Relaxed structures: CuGa3As2Te2

In CuGa3As2Te2, one As atom in 8 was replaced by S, Ge or Bi. All runs used one cell of 32 atoms, in which the atoms and the lattice relaxed.

CuGa3As2Te2 (P-4m2), relaxed in PBEsol (GPAW):
{"group": "P-4m2", "cell": {"a": 4.124, "c": 11.715}, "sites": [["As", "2g", 0, 0.5, 0.3811], ["Cu", "1a", 0, 0, 0], ["Ga", "1d", 0, 0, 0.5], ["Ga", "2f", 0.5, 0.5, 0.2632], ["Te", "2g", 0, 0.5, 0.8768]]}

CuGa3As2Te2 (P-4m2), relaxed in optPBE-vdW (VASP):
{"group": "P-4m2", "cell": {"a": 4.199, "c": 11.973}, "sites": [["As", "2g", 0, 0.5, 0.382], ["Cu", "1a", 0, 0, 0], ["Ga", "1d", 0, 0, 0.5], ["Ga", "2f", 0.5, 0.5, 0.2649], ["Te", "2g", 0, 0.5, 0.8746]]}

S substituting for As in CuGa3As2Te2 (P-4m2), 1 in 8, relaxed in r2SCAN (VASP):
32
Lattice="0 8.2894 0 -8.2727 0 0 4.1364 4.1447 11.711" pbc="T T T"
Cu -4.136 0.019 0.029
Cu -4.136 4.126 0.029
Te -6.224 4.133 1.48
Te -2.048 4.133 1.48
Te -6.224 8.301 1.48
Te -2.048 8.301 1.48
Ga -6.183 2.072 3.125
Ga -2.09 2.072 3.125
Ga -6.191 6.217 3.096
Ga -2.082 6.217 3.096
As 0 6.217 4.44
As -4.136 2.072 4.515
S 0 2.072 4.482
As -4.136 6.217 4.481
Ga 0 4.17 5.841
Ga 0 8.265 5.841
Ga -4.136 4.154 5.866
Ga -4.136 8.28 5.866
As -2.056 4.126 7.225
As 2.056 4.126 7.225
As -2.056 8.308 7.225
As 2.056 8.308 7.225
Ga -2.043 6.217 8.577
Ga 2.043 6.217 8.577
Ga -2.052 10.362 8.62
Ga 2.052 10.362 8.62
Te -4.136 6.217 10.2
Te 0 6.217 10.241
Te -4.136 10.362 10.239
Te 0 10.362 10.285
Cu -4.136 4.157 11.683
Cu -4.136 8.277 11.683

S substituting for As in CuGa3As2Te2 (P-4m2), 1 in 8, relaxed in PBEsol (GPAW):
32
Lattice="0 8.2899 0 -8.2756 0 0 4.1378 4.145 11.6492" pbc="T T T"
Cu -4.138 0.02 0.034
Cu -4.138 4.125 0.034
Te -6.229 4.133 1.438
Te -2.046 4.133 1.438
Te -6.229 8.302 1.438
Te -2.046 8.302 1.438
Ga -6.191 2.072 3.082
Ga -2.085 2.072 3.082
Ga -6.194 6.217 3.055
Ga -2.082 6.217 3.055
S 0 2.072 4.445
As -4.138 6.217 4.443
As 0 6.217 4.403
As -4.138 2.072 4.478
Ga -4.138 4.154 5.836
Ga 0 4.163 5.808
Ga -4.138 8.28 5.836
Ga 0 8.272 5.808
As -2.057 4.123 7.2
As 2.057 4.123 7.2
As -2.057 8.311 7.2
As 2.057 8.311 7.2
Ga -2.039 6.217 8.553
Ga 2.039 6.217 8.553
Ga -2.051 10.362 8.606
Ga 2.051 10.362 8.606
Te -4.138 6.217 10.169
Te 0 6.217 10.222
Te -4.138 10.362 10.221
Te 0 10.362 10.273
Cu -4.138 4.161 11.618
Cu -4.138 8.274 11.618

S substituting for As in CuGa3As2Te2 (P-4m2), 1 in 8, relaxed in optPBE-vdW (VASP):
32
Lattice="0 8.4433 0 -8.4272 0 0 4.2136 4.2216 11.918" pbc="T T T"
Cu -4.214 0.017 0.032
Cu -4.214 4.205 0.032
Te -6.343 4.214 1.493
Te -2.084 4.214 1.493
Te -6.343 8.451 1.493
Te -2.084 8.451 1.493
Ga -6.307 6.332 3.146
Ga -2.12 6.332 3.146
Ga -6.298 2.111 3.161
Ga -2.129 2.111 3.161
As 0 6.332 4.512
As -4.214 2.111 4.593
S 0 2.111 4.556
As -4.214 6.332 4.555
Ga -4.214 4.231 5.969
Ga 0 4.245 5.954
Ga -4.214 8.433 5.969
Ga 0 8.42 5.954
As -2.098 4.201 7.36
As 2.098 4.201 7.36
As -2.098 8.464 7.36
As 2.098 8.464 7.36
Ga -2.079 6.332 8.737
Ga 2.079 6.332 8.737
Ga -2.09 10.554 8.783
Ga 2.09 10.554 8.783
Te -4.214 6.332 10.386
Te 0 6.332 10.435
Te -4.214 10.554 10.43
Te 0 10.554 10.478
Cu -4.214 4.236 11.884
Cu -4.214 8.429 11.884

Bi substituting for As in CuGa3As2Te2 (P-4m2), 1 in 8, relaxed in r2SCAN (VASP):
32
Lattice="0 8.3101 0 -8.3131 0 0 4.1566 4.1551 11.8226" pbc="T T T"
Cu 0 4.183 0.023
Cu 0 8.282 0.023
Te -6.205 4.193 1.45
Te -2.108 4.193 1.45
Te -6.205 8.273 1.45
Te -2.108 8.273 1.45
Ga -6.101 2.078 3.023
Ga -2.212 2.078 3.023
Ga -6.225 6.233 3.141
Ga -2.088 6.233 3.141
As -4.157 2.078 4.521
Bi 0 2.078 4.511
As -4.157 6.233 4.516
As 0 6.233 4.522
Ga -4.157 4.171 5.91
Ga -4.157 8.294 5.91
Ga 0 4.282 6.02
Ga 0 8.183 6.02
As -2.108 4.189 7.341
As 2.108 4.189 7.341
As -2.108 8.276 7.341
As 2.108 8.276 7.341
Ga -2.092 10.388 8.663
Ga 2.092 10.388 8.663
Ga -2.126 6.233 8.75
Ga 2.126 6.233 8.75
Te 0 6.233 10.334
Te -4.157 10.388 10.321
Te 0 10.388 10.265
Te -4.157 6.233 10.424
Cu 0 8.34 11.762
Cu 0 12.435 11.762

Bi substituting for As in CuGa3As2Te2 (P-4m2), 1 in 8, relaxed in PBEsol (GPAW):
32
Lattice="0 8.3135 0 -8.3106 0 0 4.1553 4.1568 11.7636" pbc="T T T"
Cu 0 4.183 0.021
Cu 0 8.287 0.021
Te -6.205 4.194 1.411
Te -2.106 4.194 1.411
Te -6.205 8.277 1.411
Te -2.106 8.277 1.411
Ga -6.106 2.078 2.985
Ga -2.205 2.078 2.985
Ga -6.223 6.235 3.1
Ga -2.087 6.235 3.1
As -4.155 2.078 4.488
Bi 0 2.078 4.477
As -4.155 6.235 4.482
As 0 6.235 4.483
Ga -4.155 4.171 5.879
Ga -4.155 8.299 5.879
Ga 0 4.279 5.988
Ga 0 8.191 5.988
As -2.107 4.188 7.317
As 2.107 4.188 7.317
As -2.107 8.282 7.317
As 2.107 8.282 7.317
Ga -2.091 10.392 8.647
Ga 2.091 10.392 8.647
Ga -2.124 6.235 8.728
Ga 2.124 6.235 8.728
Te 0 6.235 10.314
Te -4.155 10.392 10.307
Te 0 10.392 10.251
Te -4.155 6.235 10.404
Cu 0 8.34 11.704
Cu 0 12.444 11.704

Bi substituting for As in CuGa3As2Te2 (P-4m2), 1 in 8, relaxed in optPBE-vdW (VASP):
32
Lattice="0 8.4717 0 -8.4701 0 0 4.2351 4.2359 12.0221" pbc="T T T"
Cu 0 4.261 0.021
Cu 0 8.447 0.021
Te -6.323 4.273 1.467
Te -2.147 4.273 1.467
Te -6.323 8.434 1.467
Te -2.147 8.434 1.467
Ga -6.218 2.118 3.068
Ga -2.252 2.118 3.068
Ga -6.341 6.354 3.189
Ga -2.129 6.354 3.189
As -4.235 2.118 4.592
Bi 0 2.118 4.582
As -4.235 6.354 4.592
As 0 6.354 4.595
Ga -4.235 4.251 6.01
Ga -4.235 8.457 6.01
Ga 0 4.362 6.117
Ga 0 8.346 6.117
As -2.146 4.268 7.468
As 2.146 4.268 7.468
As -2.146 8.44 7.468
As 2.146 8.44 7.468
Ga -2.129 10.59 8.82
Ga 2.129 10.59 8.82
Ga -2.165 6.354 8.899
Ga 2.165 6.354 8.899
Te 0 6.354 10.515
Te -4.235 10.59 10.507
Te 0 10.59 10.454
Te -4.235 6.354 10.604
Cu 0 8.497 11.962
Cu 0 12.682 11.962
